Relaxed crystal structures

MnFe2 (Cmcm), relaxed in r2SCAN:
{"group": "Cmcm", "cell": {"a": 2.521, "b": 14.398, "c": 4.323}, "sites": [["Mn", "4c", 0, 0.1174, 0.25], ["Fe", "4c", 0, 0.4533, 0.25], ["Fe", "4c", 0, 0.7871, 0.25]]}

MnNi2 (I4/mmm), relaxed in r2SCAN:
{"group": "I4/mmm", "cell": {"a": 2.557, "c": 10.392}, "sites": [["Mn", "2a", 0, 0, 0], ["Ni", "4e", 0, 0, 0.3298]]}

MnZn2 (I4/mmm), relaxed in r2SCAN:
{"group": "I4/mmm", "cell": {"a": 2.78, "c": 11.033}, "sites": [["Mn", "2a", 0, 0, 0], ["Zn", "4e", 0, 0, 0.3318]]}

MnCu2 (I4/mmm), relaxed in r2SCAN:
{"group": "I4/mmm", "cell": {"a": 3.046, "c": 8.112}, "sites": [["Mn", "2a", 0, 0, 0], ["Cu", "4e", 0, 0, 0.3301]]}

MnB2 (P6/mmm), relaxed in revTPSS:
{"group": "P6/mmm", "cell": {"a": 2.986, "c": 2.908}, "sites": [["Mn", "1a", 0, 0, 0], ["B", "2d", "1/3", "2/3", 0.5]]}

MnZn2 (Fd-3m), relaxed in r2SCAN:
{"group": "Fd-3m", "origin": 2, "cell": {"a": 7.019}, "sites": [["Mn", "8a", 0.125, 0.125, 0.125], ["Zn", "16d", 0.5, 0.5, 0.5]]}

MnCu2 (P4/nmm), relaxed in r2SCAN:
{"group": "P4/nmm", "origin": 2, "cell": {"a": 3.044, "c": 8.08}, "sites": [["Mn", "2c", 0.25, 0.25, 0.09], ["Cu", "2c", 0.25, 0.25, 0.7379], ["Cu", "2c", 0.25, 0.25, 0.4201]]}

Mn2Cu (I4/mmm), relaxed in r2SCAN:
{"group": "I4/mmm", "cell": {"a": 3.131, "c": 8.18}, "sites": [["Cu", "2a", 0, 0, 0], ["Mn", "4e", 0, 0, 0.3348]]}

MnCu2 (Cmme), relaxed in r2SCAN:
{"group": "Cmme", "cell": {"a": 3.591, "b": 11.309, "c": 7.363}, "sites": [["Mn", "8m", 0, 0.0868, 0.1325], ["Cu", "4g", 0, 0.25, 0.3808], ["Cu", "4g", 0, 0.25, 0.868], ["Cu", "8m", 0, 0.0839, 0.6172]]}

MnCu2 (C2/m), relaxed in r2SCAN:
{"group": "C2/m", "cell": {"a": 4.411, "b": 7.903, "c": 12.873, "beta": 96.82}, "sites": [["Mn", "4g", 0, 0.3356, 0], ["Mn", "8j", 0.5804, 0.334, 0.1722], ["Cu", "2a", 0, 0, 0], ["Cu", "4i", 0.5815, 0, 0.177], ["Cu", "4i", 0.287, 0, 0.3417], ["Cu", "8j", 0.2843, 0.3344, 0.34], ["Cu", "2c", 0, 0, 0.5], ["Cu", "4h", 0, 0.3317, 0.5]]}

MnCu2 (I4/mmm), relaxed in OFR2:
{"group": "I4/mmm", "cell": {"a": 3.032, "c": 7.957}, "sites": [["Mn", "2a", 0, 0, 0], ["Cu", "4e", 0, 0, 0.3309]]}
